Relaxed structures from a DFT study of Sn on Au's site at the top of the slip by 1/6[11-2] on (111) in Au (Fm-3m)

They can include metastable forms and reference structures, such as a clean host or a free molecule. Learned potentials proposed many of the starting structures, and made any amorphous part.

A guest at one site (Au107Sn), relaxed in r2SCAN with the slip held:
108
Lattice="8.7494 -5.0515 0 0 10.1029 0 0.802 0.4631 21.5242" pbc="T T T"
Au 5.836 -1.686 1.129
Au 8.75 -1.685 1.133
Au 1.458 0.842 1.128
Au 4.375 0.841 1.128
Au 7.291 0.841 1.133
Au 2.916 3.368 1.128
Au 5.831 3.366 1.131
Au 8.749 3.368 1.133
Au 1.458 5.897 1.129
Au 4.374 5.894 1.133
Au 7.291 5.893 1.133
Au 2.916 8.42 1.133
Au 8.749 -3.37 3.509
Au 4.384 -0.847 3.501
Au 7.296 -0.843 3.51
Au 2.917 1.684 3.5
Au 5.83 1.68 3.508
Au 8.748 1.686 3.511
Au 1.458 4.22 3.501
Au 4.37 4.209 3.508
Au 7.285 4.206 3.507
Au 2.918 6.74 3.51
Au 5.834 6.733 3.511
Au 1.456 9.262 3.509
Au 7.293 -2.529 5.894
Au 2.931 -0.003 5.876
Au 5.84 -0.009 5.891
Au 8.751 0.004 5.895
Au 1.462 2.54 5.876
Au 4.375 2.526 5.886
Au 7.282 2.518 5.888
Au 5.822 5.047 5.888
Au 8.741 5.047 5.891
Au 2.912 5.062 5.891
Au 1.457 7.581 5.894
Au 4.379 7.576 5.895
Au 5.842 -1.684 8.295
Au 8.749 -1.668 8.297
Sn 1.45 0.837 8.307
Au 4.401 0.846 8.289
Au 7.298 0.836 8.291
Au 8.722 3.347 8.295
Au 2.933 3.388 8.289
Au 5.826 3.364 8.289
Au 1.463 5.901 8.295
Au 4.373 5.902 8.291
Au 7.259 5.88 8.295
Au 2.93 8.411 8.297
Au 6.635 2.141 10.749
Au 5.172 4.676 10.749
Au 6.635 -2.907 10.756
Au 2.264 -0.381 10.777
Au 5.181 -0.38 10.755
Au 8.093 -0.38 10.759
Au 0.802 2.152 10.777
Au 3.74 2.159 10.773
Au 2.261 4.677 10.755
Au 8.07 4.659 10.783
Au 0.8 7.199 10.756
Au 3.718 7.199 10.759
Au 5.175 -2.059 13.145
Au 6.637 0.466 13.145
Au 0.804 5.511 13.145
Au 3.722 5.515 13.145
Au 8.086 -2.061 13.154
Au 0.799 0.461 13.156
Au 3.72 0.464 13.152
Au 2.262 2.99 13.152
Au 5.184 2.993 13.153
Au 8.094 2.982 13.153
Au 6.629 5.519 13.153
Au 2.258 8.033 13.154
Au 8.092 -3.746 15.528
Au 3.718 -1.221 15.525
Au 6.632 -1.218 15.527
Au 2.261 1.306 15.528
Au 5.178 1.305 15.525
Au 8.094 1.303 15.526
Au 0.802 3.83 15.525
Au 3.719 3.832 15.525
Au 6.636 3.832 15.528
Au 2.261 6.352 15.527
Au 5.176 6.358 15.526
Au 0.802 8.881 15.528
Au 6.634 -2.905 17.904
Au 2.26 -0.38 17.903
Au 5.177 -0.378 17.902
Au 8.093 -0.378 17.901
Au 0.801 2.148 17.903
Au 3.719 2.147 17.901
Au 6.637 2.146 17.902
Au 2.261 4.672 17.902
Au 5.177 4.674 17.902
Au 8.092 4.672 17.905
Au 0.801 7.198 17.904
Au 3.719 7.198 17.901
Au 5.175 -2.064 20.28
Au 8.094 -2.063 20.28
Au 0.801 0.462 20.279
Au 3.72 0.463 20.277
Au 6.637 0.463 20.279
Au 2.261 2.99 20.277
Au 5.176 2.989 20.277
Au 8.093 2.988 20.281
Au 0.8 5.514 20.28
Au 3.72 5.516 20.279
Au 6.634 5.515 20.281
Au 2.261 8.041 20.28

A guest at one site (Au107Sn), relaxed in r2SCAN with the slip held:
108
Lattice="8.7494 -5.0515 0 0 10.1029 0 0.802 0.4631 21.5242" pbc="T T T"
Au 5.835 -1.682 1.127
Au 8.749 -1.686 1.126
Au 1.451 0.838 1.12
Au 4.375 0.841 1.121
Au 7.298 0.839 1.119
Au 2.915 3.368 1.121
Au 5.833 3.368 1.119
Au 8.749 3.366 1.127
Au 1.46 5.894 1.127
Au 4.375 5.901 1.119
Au 7.289 5.894 1.127
Au 2.914 8.42 1.126
Au 8.745 -3.37 3.509
Au 4.374 -0.845 3.506
Au 7.296 -0.845 3.509
Au 2.907 1.678 3.494
Au 5.844 1.678 3.492
Au 8.754 1.681 3.51
Au 1.455 4.211 3.506
Au 4.375 4.223 3.492
Au 7.294 4.211 3.505
Au 2.916 6.741 3.509
Au 5.833 6.741 3.51
Au 1.454 9.258 3.509
Au 7.29 -2.526 5.902
Au 2.906 -0.018 5.904
Au 5.843 -0.017 5.903
Au 8.749 0 5.903
Au 1.438 2.526 5.904
Sn 4.378 2.528 5.916
Au 7.311 2.525 5.905
Au 2.907 5.069 5.903
Au 5.842 5.069 5.905
Au 8.749 5.051 5.901
Au 1.458 7.576 5.902
Au 4.374 7.577 5.903
Au 5.834 -1.687 8.304
Au 8.744 -1.679 8.303
Au 1.451 0.838 8.308
Au 4.369 0.826 8.327
Au 7.293 0.842 8.311
Au 2.9 3.371 8.327
Au 5.85 3.377 8.328
Au 8.758 3.369 8.302
Au 1.456 5.896 8.304
Au 4.375 5.895 8.311
Au 7.297 5.9 8.302
Au 2.918 8.412 8.303
Au 6.636 -2.905 10.757
Au 2.261 -0.38 10.757
Au 5.18 -0.385 10.769
Au 8.095 -0.381 10.761
Au 0.801 2.148 10.757
Au 3.717 2.146 10.769
Au 6.636 2.143 10.768
Au 2.257 4.679 10.769
Au 5.174 4.676 10.768
Au 8.093 4.672 10.755
Au 0.802 7.2 10.757
Au 3.718 7.201 10.761
Au 5.178 -2.065 13.147
Au 8.093 -2.063 13.145
Au 0.802 0.463 13.141
Au 3.717 0.462 13.146
Au 6.636 0.462 13.148
Au 2.259 2.988 13.146
Au 5.177 2.989 13.149
Au 8.094 2.99 13.145
Au 0.801 5.517 13.147
Au 3.718 5.516 13.148
Au 6.636 5.515 13.145
Au 2.26 8.041 13.145
Au 8.094 -3.745 15.52
Au 3.718 -1.221 15.521
Au 6.636 -1.222 15.522
Au 2.259 1.304 15.521
Au 5.177 1.304 15.523
Au 8.093 1.305 15.521
Au 0.801 3.83 15.521
Au 3.718 3.832 15.523
Au 6.635 3.831 15.521
Au 2.259 6.358 15.522
Au 5.177 6.356 15.521
Au 0.803 8.882 15.52
Au 6.636 -2.904 17.897
Au 2.26 -0.38 17.898
Au 5.177 -0.378 17.897
Au 8.093 -0.38 17.898
Au 0.801 2.147 17.898
Au 3.717 2.146 17.896
Au 6.636 2.147 17.896
Au 2.261 4.672 17.897
Au 5.177 4.674 17.896
Au 8.093 4.672 17.896
Au 0.803 7.199 17.897
Au 3.718 7.199 17.898
Au 5.177 -2.06 20.272
Au 8.092 -2.063 20.274
Au 0.8 0.462 20.272
Au 3.719 0.462 20.273
Au 6.635 0.463 20.273
Au 2.26 2.989 20.273
Au 5.177 2.989 20.268
Au 8.094 2.989 20.273
Au 0.805 5.513 20.272
Au 3.718 5.515 20.273
Au 6.636 5.515 20.273
Au 2.259 8.04 20.274

A guest at one site (Au107Sn), relaxed in r2SCAN with the slip held:
108
Lattice="8.7494 -5.0515 0 0 10.1029 0 0.802 0.4631 21.5242" pbc="T T T"
Au 5.837 -1.687 1.128
Au 8.746 -1.682 1.124
Au 1.447 0.836 1.107
Au 4.387 0.835 1.109
Au 7.296 0.839 1.129
Au 2.917 3.382 1.109
Au 5.836 3.369 1.123
Au 8.745 3.364 1.128
Au 1.458 5.899 1.128
Au 4.375 5.899 1.129
Au 7.286 5.891 1.128
Au 2.916 8.416 1.124
Au 8.73 -3.368 3.52
Au 4.384 -0.859 3.521
Au 7.291 -0.842 3.521
Sn 2.917 1.684 3.524
Au 5.853 1.684 3.522
Au 8.749 1.684 3.521
Au 1.448 4.226 3.521
Au 4.385 4.226 3.522
Au 7.291 4.21 3.521
Au 2.916 6.735 3.521
Au 5.833 6.735 3.521
Au 1.448 9.245 3.52
Au 7.286 -2.523 5.913
Au 2.917 -0.015 5.934
Au 5.836 -0.001 5.919
Au 8.745 0.003 5.914
Au 1.445 2.533 5.934
Au 4.387 2.533 5.937
Au 7.296 2.528 5.914
Au 8.746 5.05 5.92
Au 2.917 5.055 5.919
Au 5.838 5.055 5.914
Au 1.458 7.571 5.913
Au 4.375 7.571 5.914
Au 5.83 -1.685 8.305
Au 8.74 -1.681 8.312
Au 1.458 0.842 8.313
Au 4.376 0.841 8.313
Au 7.291 0.845 8.306
Au 2.916 3.369 8.313
Au 5.843 3.373 8.314
Au 8.752 3.367 8.305
Au 1.456 5.891 8.305
Au 4.377 5.892 8.306
Au 7.292 5.896 8.305
Au 2.915 8.409 8.312
Au 6.636 -2.905 10.755
Au 2.259 -0.38 10.757
Au 5.176 -0.38 10.757
Au 8.093 -0.376 10.758
Au 0.801 2.147 10.757
Au 3.719 2.147 10.759
Au 6.636 2.145 10.757
Au 2.259 4.672 10.757
Au 5.176 4.674 10.757
Au 8.093 4.672 10.755
Au 0.802 7.199 10.755
Au 3.721 7.197 10.758
Au 5.178 -2.064 13.141
Au 8.092 -2.063 13.14
Au 0.801 0.463 13.14
Au 3.719 0.462 13.141
Au 6.635 0.463 13.14
Au 2.259 2.99 13.141
Au 5.177 2.989 13.14
Au 8.094 2.988 13.14
Au 0.802 5.516 13.141
Au 3.719 5.515 13.14
Au 6.635 5.516 13.14
Au 2.26 8.04 13.14
Au 8.092 -3.746 15.517
Au 3.718 -1.22 15.516
Au 6.635 -1.222 15.517
Au 2.259 1.304 15.515
Au 5.178 1.305 15.515
Au 8.094 1.305 15.516
Au 0.803 3.83 15.516
Au 3.719 3.832 15.515
Au 6.634 3.83 15.514
Au 2.259 6.357 15.517
Au 5.177 6.357 15.516
Au 0.802 8.881 15.517
Au 6.634 -2.905 17.892
Au 2.26 -0.379 17.891
Au 5.177 -0.379 17.891
Au 8.096 -0.38 17.89
Au 0.801 2.147 17.891
Au 3.719 2.147 17.887
Au 6.636 2.147 17.891
Au 2.26 4.673 17.891
Au 5.178 4.674 17.891
Au 8.09 4.671 17.89
Au 0.801 7.198 17.892
Au 3.719 7.202 17.89
Au 5.179 -2.062 20.27
Au 8.093 -2.065 20.269
Au 0.794 0.459 20.262
Au 3.719 0.462 20.262
Au 6.642 0.459 20.262
Au 2.259 2.99 20.262
Au 5.178 2.989 20.262
Au 8.093 2.987 20.27
Au 0.804 5.516 20.27
Au 3.719 5.523 20.262
Au 6.633 5.515 20.27
Au 2.258 8.041 20.269

A guest at one site (Au107Sn), relaxed in r2SCAN with the slip held:
108
Lattice="8.7494 -5.0515 0 0 10.1029 0 0.802 0.4631 21.5242" pbc="T T T"
Au 5.833 -1.684 1.139
Au 8.74 -1.667 1.14
Sn 1.458 0.842 1.14
Au 4.394 0.842 1.14
Au 7.291 0.842 1.14
Au 2.926 3.384 1.14
Au 5.833 3.368 1.14
Au 8.74 3.351 1.139
Au 1.458 5.893 1.139
Au 4.375 5.893 1.14
Au 7.272 5.893 1.139
Au 2.926 8.402 1.14
Au 4.378 -0.844 3.536
Au 7.287 -0.839 3.532
Au 5.838 1.686 3.532
Au 8.749 1.679 3.531
Au 1.458 4.214 3.536
Au 4.379 4.213 3.532
Au 7.287 4.207 3.537
Au 2.917 6.73 3.532
Au 5.828 6.737 3.531
Au 8.738 -3.361 3.55
Au 2.928 1.69 3.551
Au 1.458 9.247 3.55
Au 7.285 -2.522 5.921
Au 2.918 -0.001 5.922
Au 5.833 0.002 5.916
Au 8.747 -0.001 5.914
Au 1.458 2.527 5.922
Au 4.381 2.53 5.922
Au 7.292 2.525 5.915
Au 2.918 5.051 5.916
Au 5.832 5.053 5.915
Au 8.748 5.051 5.922
Au 1.458 7.57 5.921
Au 4.373 7.576 5.914
Au 5.83 -1.684 8.302
Au 8.749 -1.683 8.302
Au 1.457 0.841 8.306
Au 4.375 0.841 8.301
Au 7.292 0.842 8.302
Au 2.916 3.369 8.301
Au 5.836 3.369 8.304
Au 8.749 3.367 8.301
Au 1.457 5.891 8.302
Au 4.375 5.894 8.302
Au 7.29 5.894 8.301
Au 2.917 8.419 8.302
Au 6.634 -2.905 10.749
Au 5.177 -0.378 10.749
Au 3.719 2.147 10.748
Au 2.261 4.672 10.749
Au 8.092 4.672 10.75
Au 0.801 7.198 10.749
Au 2.261 -0.38 10.752
Au 8.092 -0.378 10.75
Au 0.801 2.149 10.752
Au 6.636 2.146 10.751
Au 5.177 4.674 10.751
Au 3.719 7.197 10.75
Au 5.177 -2.063 13.134
Au 8.093 -2.063 13.134
Au 0.8 0.462 13.133
Au 3.72 0.463 13.134
Au 6.636 0.463 13.134
Au 2.261 2.99 13.134
Au 5.176 2.988 13.133
Au 8.093 2.988 13.135
Au 0.801 5.515 13.134
Au 3.719 5.515 13.134
Au 6.634 5.515 13.135
Au 2.26 8.041 13.134
Au 8.093 -3.746 15.51
Au 3.719 -1.221 15.51
Au 6.637 -1.222 15.509
Au 2.26 1.305 15.506
Au 5.178 1.305 15.51
Au 8.093 1.305 15.51
Au 0.802 3.831 15.51
Au 3.719 3.831 15.51
Au 6.633 3.829 15.509
Au 2.26 6.359 15.509
Au 5.176 6.356 15.51
Au 0.802 8.881 15.51
Au 6.634 -2.907 17.887
Au 2.26 -0.38 17.882
Au 5.183 -0.382 17.882
Au 8.095 -0.378 17.889
Au 0.801 2.148 17.882
Au 3.719 2.147 17.881
Au 6.635 2.145 17.888
Au 2.261 4.68 17.882
Au 5.176 4.674 17.888
Au 8.087 4.669 17.881
Au 0.8 7.199 17.887
Au 3.72 7.199 17.889
Au 5.181 -2.066 20.271
Au 8.089 -2.061 20.267
Au 0.791 0.457 20.252
Au 3.73 0.456 20.253
Au 6.64 0.461 20.272
Au 2.26 3.002 20.253
Au 5.181 2.991 20.266
Au 8.089 2.986 20.271
Au 0.801 5.519 20.271
Au 3.719 5.52 20.272
Au 6.63 5.512 20.271
Au 2.26 8.036 20.267

A guest at one site (Au107Sn), relaxed in r2SCAN with the slip held:
108
Lattice="8.7494 -5.0515 0 0 10.1029 0 0.802 0.4631 21.5242" pbc="T T T"
Au 5.829 -1.681 1.151
Au 8.75 -1.679 1.155
Au 1.469 0.848 1.17
Au 4.38 0.844 1.151
Au 7.291 0.837 1.15
Au 2.921 3.371 1.151
Au 5.829 3.365 1.155
Au 8.749 3.354 1.169
Au 1.459 5.888 1.151
Au 4.37 5.896 1.15
Au 7.279 5.9 1.169
Au 2.92 8.417 1.155
Au 8.749 -3.366 3.54
Au 4.375 -0.84 3.534
Au 7.289 -0.843 3.533
Au 2.923 1.688 3.54
Au 5.834 1.683 3.533
Au 8.749 1.677 3.54
Au 1.46 4.209 3.534
Au 4.374 4.211 3.533
Au 7.29 4.209 3.54
Au 2.915 6.734 3.533
Au 5.827 6.738 3.54
Au 1.459 9.26 3.54
Au 7.291 -2.525 5.911
Au 2.917 0 5.912
Au 5.833 0 5.912
Au 8.749 -0.003 5.913
Au 1.459 2.527 5.912
Au 4.377 2.527 5.913
Au 7.29 2.525 5.912
Au 2.917 5.052 5.912
Au 5.832 5.051 5.912
Au 8.749 5.052 5.916
Au 1.458 7.577 5.911
Au 4.372 7.578 5.913
Au 5.833 -1.683 8.296
Au 8.749 -1.684 8.295
Au 1.46 0.843 8.296
Au 4.376 0.841 8.295
Au 7.29 0.841 8.295
Au 2.917 3.369 8.295
Au 5.834 3.368 8.297
Au 8.749 3.366 8.297
Au 1.459 5.893 8.296
Au 4.374 5.893 8.295
Au 7.29 5.894 8.297
Au 2.916 8.419 8.295
Au 6.636 -2.904 10.745
Au 2.262 -0.379 10.743
Au 5.178 -0.378 10.745
Au 8.093 -0.379 10.744
Au 0.802 2.148 10.743
Au 3.717 2.146 10.743
Au 6.635 2.145 10.745
Au 2.261 4.673 10.745
Au 5.175 4.673 10.745
Au 8.091 4.672 10.744
Au 0.803 7.199 10.745
Au 3.718 7.198 10.744
Au 5.179 -2.064 13.127
Au 8.093 -2.062 13.129
Au 0.802 0.463 13.124
Au 3.72 0.463 13.128
Au 6.635 0.463 13.128
Au 2.261 2.99 13.128
Au 5.174 2.987 13.127
Au 8.093 2.988 13.128
Au 0.802 5.517 13.127
Au 3.718 5.514 13.128
Au 6.634 5.515 13.128
Au 2.261 8.04 13.129
Au 8.092 -3.746 15.5
Au 3.725 -1.224 15.5
Au 6.637 -1.22 15.507
Au 2.261 1.306 15.5
Au 5.177 1.303 15.507
Au 8.091 1.306 15.506
Au 0.802 3.838 15.5
Au 3.717 3.832 15.507
Au 6.628 3.827 15.5
Au 2.262 6.357 15.507
Au 5.176 6.355 15.506
Au 0.802 8.881 15.5
Au 6.631 -2.903 17.885
Au 2.272 -0.386 17.871
Au 5.181 -0.381 17.89
Au 8.093 -0.374 17.889
Au 3.722 2.149 17.885
Au 6.631 2.144 17.889
Au 0.802 2.16 17.871
Au 2.261 4.678 17.89
Au 5.172 4.671 17.889
Au 8.082 4.666 17.87
Au 0.802 7.194 17.885
Au 3.723 7.195 17.889
Au 5.177 -2.063 20.282
Au 8.083 -2.046 20.282
Sn 0.802 0.463 20.282
Au 3.738 0.463 20.283
Au 6.635 0.463 20.282
Au 2.27 3.006 20.283
Au 5.177 2.989 20.282
Au 8.083 2.972 20.281
Au 0.802 5.515 20.282
Au 3.718 5.515 20.282
Au 6.615 5.514 20.281
Au 2.27 8.023 20.282
